Relaxed surfaces of MgZnNiMnTi4O12 (P1)

Miller indices refer to the conventional cell with roughly a = 5.1 Å, b = 5.6 Å, c = 8.9 Å, alpha = 105.3°, beta = 90.0°, gamma = 117.4°. A slab's termination, or an adsorbate's site, needn't be the most stable one. Unless it was free, the lattice is the bulk crystal's, which may come from another functional.

A (010) slab with H added as an adsorbate (HMg2Mn2Ni2O24Ti8Zn2, net moment 1 μB), relaxed in r2SCAN+U with the first 12 atoms held:
41
Lattice="5.0818 0 0 -0.0051 8.8079 0 0 0 23.4608" pbc="T T F"
Ni 2.533 1.434 6.681
Mn 5.074 5.851 6.729
O 3.17 5.793 7.148
O 0.894 7.528 7.139
O 0.707 1.392 7.163
O 3.406 3.04 7.166
O 0.967 4.216 7.151
O 3.503 8.696 7.158
Ti 5.066 2.884 7.997
Ti 2.536 7.336 7.987
Ti 2.504 4.363 8.46
Ti 0.014 8.79 8.474
O 4.212 4.237 9.34
O 1.778 5.881 9.309
O 4.113 7.391 9.295
O 4.365 1.511 9.359
O 1.578 2.981 9.371
O 1.67 8.652 9.356
Mg 2.562 1.443 10.347
Zn 5.038 5.834 10.274
Ni 5.079 2.917 10.748
Mn 2.491 7.278 10.933
O 3.448 5.689 11.849
O 0.615 7.093 11.776
O 3.331 0.149 11.85
O 0.938 1.489 11.92
O 3.399 2.801 11.975
O 0.788 4.345 11.975
Ti 4.995 8.67 12.787
Ti 2.532 4.375 12.868
Ti 2.389 1.429 13.171
Ti 5.011 5.865 13.2
Mg 5.047 2.944 13.389
O 1.811 2.905 14.039
O 4.06 4.492 14.034
O 1.539 0.041 14.057
O 4.193 1.332 14.145
O 1.593 5.663 14.051
O 4.312 7.314 14.146
Zn 2.471 7.262 14.362
H 4.275 1.034 15.054

A (010) slab with H added as an adsorbate (HMg2Mn2Ni2O24Ti8Zn2, net moment 1 μB), relaxed in r2SCAN+U with the first 12 atoms held:
41
Lattice="5.0818 0 0 -0.0051 8.8079 0 0 0 23.4608" pbc="T T F"
Mg 5.079 2.918 6.681
Zn 2.513 7.288 6.738
O 1.566 0.072 7.001
O 4.199 1.274 6.986
O 1.862 2.94 6.985
O 4.089 4.492 6.98
O 1.626 5.668 6.991
O 4.359 7.365 6.994
Ti 2.552 1.435 7.814
Ti 5.042 5.836 7.823
Ti 2.524 4.34 8.283
Ti 5.07 8.803 8.286
O 3.408 0.166 9.193
O 0.97 1.368 9.176
O 3.261 2.83 9.177
O 0.841 4.494 9.159
O 3.493 5.713 9.161
O 0.643 7.247 9.176
Ni 0 2.913 10.147
Mn 2.515 7.288 10.088
Mg 2.528 1.475 10.693
Zn 0.006 5.812 10.739
O 4.367 1.508 11.644
O 4.175 4.255 11.616
O 1.564 2.997 11.653
O 1.773 5.925 11.722
O 4.113 7.372 11.674
O 1.654 8.672 11.667
Ti 5.039 8.762 12.467
Ti 2.494 4.335 12.623
Ti 4.983 3.002 12.917
Ti 2.493 7.333 13.022
O 3.492 8.725 13.812
O 3.357 3.029 13.873
O 0.923 4.237 13.87
O 3.153 5.826 13.892
O 0.872 7.578 13.887
O 0.667 1.395 13.998
Mn 5.063 5.883 14.293
Ni 2.565 1.437 14.536
H 0.126 1.059 14.729

A (010) slab with H added as an adsorbate (HMg2Mn2Ni2O24Ti8Zn2, net moment 1 μB), relaxed in r2SCAN+U with the first 12 atoms held:
41
Lattice="5.0818 0 0 -0.0051 8.8079 0 0 0 23.4608" pbc="T T F"
Mg 5.079 2.918 6.681
Zn 2.513 7.288 6.738
O 1.566 0.072 7.001
O 4.199 1.274 6.986
O 1.862 2.94 6.985
O 4.089 4.492 6.98
O 1.626 5.668 6.991
O 4.359 7.365 6.994
Ti 2.552 1.435 7.814
Ti 5.042 5.836 7.823
Ti 2.524 4.34 8.283
Ti 5.07 8.803 8.286
O 3.407 0.165 9.193
O 0.968 1.368 9.177
O 3.261 2.829 9.175
O 0.843 4.495 9.161
O 3.491 5.715 9.156
O 0.645 7.249 9.177
Mn 2.519 7.286 10.084
Ni 0 2.914 10.159
Mg 2.525 1.481 10.687
Zn 0.017 5.797 10.743
O 4.169 4.256 11.595
O 4.35 1.499 11.654
O 1.567 2.984 11.665
O 1.772 5.94 11.737
O 4.122 7.365 11.676
O 1.663 8.684 11.675
Ti 5.046 8.763 12.449
Ti 2.515 4.29 12.649
Ti 4.961 3.019 12.934
Ti 2.491 7.284 13.007
O 3.523 8.684 13.836
O 3.302 3.01 13.934
O 0.901 4.25 13.881
O 3.158 5.812 13.907
O 0.894 7.592 13.897
O 0.645 1.383 14.015
Mn 5.072 5.904 14.285
Ni 2.537 1.378 14.378
H 0.126 0.945 14.701

A (010) slab with H added as an adsorbate (HMg2Mn2Ni2O24Ti8Zn2, net moment 1 μB), relaxed in r2SCAN+U with the first 12 atoms held:
41
Lattice="5.0818 0 0 -0.0051 8.8079 0 0 0 23.4608" pbc="T T F"
Mg 5.079 2.918 6.681
Zn 2.513 7.288 6.738
O 1.566 0.072 7.001
O 4.199 1.274 6.986
O 1.862 2.94 6.985
O 4.089 4.492 6.98
O 1.626 5.668 6.991
O 4.359 7.365 6.994
Ti 2.552 1.435 7.814
Ti 5.042 5.836 7.823
Ti 2.524 4.34 8.283
Ti 5.07 8.803 8.286
O 3.405 0.162 9.178
O 0.974 1.363 9.171
O 3.262 2.837 9.167
O 0.841 4.494 9.164
O 3.497 5.707 9.177
O 0.641 7.248 9.191
Mn 2.534 7.304 10.083
Ni 5.068 2.91 10.155
Mg 2.551 1.447 10.662
Zn 5.02 5.82 10.758
O 4.338 1.523 11.564
O 1.572 2.944 11.625
O 4.214 4.247 11.725
O 1.747 5.845 11.741
O 1.746 8.66 11.692
O 4.064 7.325 11.751
Ti 0.091 0.006 12.53
Ti 2.508 4.251 12.613
Ti 5.074 2.731 12.937
Ti 2.471 7.177 12.957
O 3.441 2.983 13.847
O 1.034 4.053 13.88
O 3.137 5.771 13.925
O 0.865 7.448 13.875
O 0.678 1.31 13.966
Mn 0.004 5.685 14.017
O 3.464 8.7 14.034
Ni 2.456 1.519 14.469
H 4.08 8.438 14.731

A (010) slab with H added as an adsorbate (HMg2Mn2Ni2O24Ti8Zn2, net moment 1 μB), relaxed in r2SCAN+U with the first 12 atoms held:
41
Lattice="5.0818 0 0 -0.0051 8.8079 0 0 0 23.4608" pbc="T T F"
Mg 5.079 2.918 6.681
Zn 2.513 7.288 6.738
O 1.566 0.072 7.001
O 4.199 1.274 6.986
O 1.862 2.94 6.985
O 4.089 4.492 6.98
O 1.626 5.668 6.991
O 4.359 7.365 6.994
Ti 2.552 1.435 7.814
Ti 5.042 5.836 7.823
Ti 2.524 4.34 8.283
Ti 5.07 8.803 8.286
O 3.41 0.17 9.191
O 0.973 1.365 9.175
O 3.258 2.831 9.179
O 0.838 4.49 9.16
O 3.496 5.711 9.164
O 0.649 7.248 9.166
Ni 5.078 2.896 10.149
Mn 2.518 7.302 10.085
Mg 2.529 1.479 10.708
Zn 5.076 5.806 10.732
O 4.376 1.506 11.646
O 4.165 4.236 11.629
O 1.528 2.997 11.652
O 1.786 5.925 11.677
O 4.143 7.378 11.654
O 1.689 8.674 11.679
Ti 5.061 8.756 12.497
Ti 2.442 4.377 12.588
Ti 4.947 3 12.934
Ti 2.54 7.355 13.021
O 3.379 3.117 13.816
O 0.891 4.279 13.816
O 3.15 5.803 13.859
O 0.927 7.575 13.89
O 3.615 8.595 13.856
O 0.568 1.448 13.999
Ni 2.54 1.372 14.228
Mn 5.042 5.932 14.323
H 0.064 1.137 14.759

A (010) slab with H added as an adsorbate (HMg2Mn2Ni2O24Ti8Zn2, net moment 1 μB), relaxed in r2SCAN+U with the first 12 atoms held:
41
Lattice="5.0818 0 0 -0.0051 8.8079 0 0 0 23.4608" pbc="T T F"
Mg 5.079 2.918 6.681
Zn 2.513 7.288 6.738
O 1.566 0.072 7.001
O 4.199 1.274 6.986
O 1.862 2.94 6.985
O 4.089 4.492 6.98
O 1.626 5.668 6.991
O 4.359 7.365 6.994
Ti 2.552 1.435 7.814
Ti 5.042 5.836 7.823
Ti 2.524 4.34 8.283
Ti 5.07 8.803 8.286
O 3.416 0.178 9.19
O 0.975 1.368 9.176
O 3.26 2.836 9.187
O 0.835 4.483 9.164
O 3.49 5.71 9.166
O 0.653 7.246 9.16
Ni 0.002 2.888 10.145
Mn 2.513 7.312 10.099
Mg 2.537 1.487 10.713
Zn 5.059 5.805 10.707
O 4.128 7.338 11.623
O 4.377 1.536 11.673
O 1.542 2.991 11.694
O 4.17 4.243 11.672
O 1.728 5.902 11.705
O 1.725 8.69 11.674
Ti 5.039 8.724 12.523
Ti 2.436 4.451 12.625
Ti 4.978 2.998 12.892
Ti 2.59 7.447 12.978
O 3.167 5.84 13.85
O 3.405 3.079 13.866
O 0.92 4.249 13.857
O 0.886 7.641 13.896
O 3.555 8.794 13.96
O 0.696 1.49 14.066
Mn 0.003 5.944 14.233
Ni 2.573 1.494 14.443
H 0.155 0.941 14.652

A (010) slab with H added as an adsorbate (HMg2Mn2Ni2O24Ti8Zn2, net moment 1 μB), relaxed in r2SCAN+U with the first 12 atoms held:
41
Lattice="5.0818 0 0 -0.0051 8.8079 0 0 0 23.4608" pbc="T T F"
Mg 5.079 2.918 6.681
Zn 2.513 7.288 6.738
O 1.566 0.072 7.001
O 4.199 1.274 6.986
O 1.862 2.94 6.985
O 4.089 4.492 6.98
O 1.626 5.668 6.991
O 4.359 7.365 6.994
Ti 2.552 1.435 7.814
Ti 5.042 5.836 7.823
Ti 2.524 4.34 8.283
Ti 5.07 8.803 8.286
O 3.408 0.167 9.191
O 0.968 1.366 9.169
O 3.259 2.833 9.178
O 0.846 4.493 9.164
O 3.494 5.715 9.164
O 0.645 7.248 9.18
Ni -0.001 2.899 10.147
Mn 2.52 7.297 10.098
Mg 2.531 1.483 10.689
Zn 0.005 5.844 10.735
O 4.346 1.512 11.64
O 4.247 4.279 11.635
O 1.532 2.906 11.686
O 1.771 5.981 11.742
O 4.117 7.396 11.683
O 1.668 8.697 11.672
Ti 5.048 8.797 12.439
Ti 2.429 4.409 12.692
Ti 5.055 3.108 12.852
Ti 2.496 7.361 13.046
O 3.419 3.064 13.836
O 3.534 8.75 13.842
O 0.882 7.627 13.91
O 0.69 1.434 13.961
O 0.895 4.241 13.999
O 3.157 5.911 13.959
Ni 2.581 1.486 14.305
Mn 5.071 5.931 14.324
H 0.182 1.026 14.672

A (010) slab with H added as an adsorbate (HMg2Mn2Ni2O24Ti8Zn2, net moment 1 μB), relaxed in r2SCAN+U with the first 12 atoms held:
41
Lattice="5.0818 0 0 -0.0051 8.8079 0 0 0 23.4608" pbc="T T F"
Ni 2.533 1.434 6.681
Mn 5.074 5.851 6.729
O 3.17 5.793 7.148
O 0.894 7.528 7.139
O 0.707 1.392 7.163
O 3.406 3.04 7.166
O 0.967 4.216 7.151
O 3.503 8.696 7.158
Ti 5.066 2.884 7.997
Ti 2.536 7.336 7.987
Ti 2.504 4.363 8.46
Ti 0.014 8.79 8.474
O 4.202 4.31 9.239
O 4.35 1.471 9.342
O 1.619 2.965 9.342
O 4.12 7.38 9.323
O 1.783 5.897 9.361
O 1.675 8.638 9.389
Zn 5.049 5.806 10.196
Mg 2.559 1.464 10.34
Ni 0.049 2.853 10.734
Mn 2.557 7.205 10.911
O 3.585 5.575 11.851
O 0.723 7.027 11.908
O 3.499 8.753 11.945
O 3.378 2.631 12.003
O 1.067 1.18 12.098
O 0.93 4.189 12.056
Ti 2.688 4.236 12.746
Ti 0.111 8.551 12.895
Ti 2.699 1.091 13.273
Mg 0.09 2.685 13.326
Ti 0.107 5.624 13.256
O 4.187 4.27 14.019
O 4.316 1.078 14.101
O 1.757 5.453 14.114
O 1.89 2.722 14.186
O 4.509 7.124 14.159
O 1.708 8.6 14.157
Zn 2.675 7.031 14.454
H 2.153 3.003 15.065

A (010) slab with H added as an adsorbate (HMg2Mn2Ni2O24Ti8Zn2, net moment 1 μB), relaxed in r2SCAN+U with the first 12 atoms held:
41
Lattice="5.0818 0 0 -0.0051 8.8079 0 0 0 23.4608" pbc="T T F"
Ni 2.533 1.434 6.681
Mn 5.074 5.851 6.729
O 3.17 5.793 7.148
O 0.894 7.528 7.139
O 0.707 1.392 7.163
O 3.406 3.04 7.166
O 0.967 4.216 7.151
O 3.503 8.696 7.158
Ti 5.066 2.884 7.997
Ti 2.536 7.336 7.987
Ti 2.504 4.363 8.46
Ti 0.014 8.79 8.474
O 4.213 4.233 9.339
O 1.779 5.88 9.314
O 4.112 7.387 9.292
O 4.362 1.503 9.361
O 1.577 2.978 9.364
O 1.667 8.651 9.362
Zn 5.041 5.846 10.249
Mg 2.543 1.461 10.378
Ni 0.019 2.88 10.758
Mn 2.488 7.282 10.921
O 3.346 0.1 11.847
O 3.483 5.681 11.799
O 0.627 7.072 11.794
O 3.364 2.796 11.91
O 0.966 1.504 11.986
O 0.827 4.296 11.985
Ti 2.608 4.367 12.722
Ti -0.003 8.663 12.872
Ti 2.593 1.242 13.202
Ti 0.005 5.814 13.212
Mg 0.005 2.843 13.389
O 4.075 4.422 13.981
O 1.651 5.6 14.049
O 4.165 1.28 14.067
O 1.824 2.883 14.149
O 4.344 7.228 14.143
O 1.584 8.781 14.1
Zn 2.519 7.203 14.446
H 2.173 3.128 15.009

A (010) slab with H added as an adsorbate (HMg2Mn2Ni2O24Ti8Zn2, net moment 1 μB), relaxed in r2SCAN+U with the first 12 atoms held:
41
Lattice="5.0818 0 0 -0.0051 8.8079 0 0 0 23.4608" pbc="T T F"
Mg 5.079 2.918 6.681
Zn 2.513 7.288 6.738
O 1.566 0.072 7.001
O 4.199 1.274 6.986
O 1.862 2.94 6.985
O 4.089 4.492 6.98
O 1.626 5.668 6.991
O 4.359 7.365 6.994
Ti 2.552 1.435 7.814
Ti 5.042 5.836 7.823
Ti 2.524 4.34 8.283
Ti 5.07 8.803 8.286
O 3.408 0.17 9.191
O 0.972 1.367 9.177
O 3.263 2.835 9.178
O 0.839 4.487 9.156
O 3.497 5.71 9.17
O 0.646 7.248 9.169
Mn 2.511 7.301 10.086
Ni 0.004 2.902 10.15
Mg 2.532 1.474 10.707
Zn 5.067 5.819 10.729
O 4.377 1.524 11.644
O 4.21 4.239 11.647
O 4.092 7.377 11.644
O 1.574 2.999 11.66
O 1.771 5.905 11.677
O 1.649 8.671 11.666
Ti 5.021 8.74 12.483
Ti 2.486 4.409 12.58
Ti 5.007 2.973 12.937
Ti 2.489 7.395 13.039
O 0.831 7.523 13.85
O 3.506 8.69 13.807
O 3.505 3.219 13.887
O 0.982 4.22 13.851
O 3.145 5.851 13.855
O 0.585 1.357 13.982
Ni 2.545 1.569 14.22
Mn 5.04 5.828 14.309
H 0.073 1.047 14.738
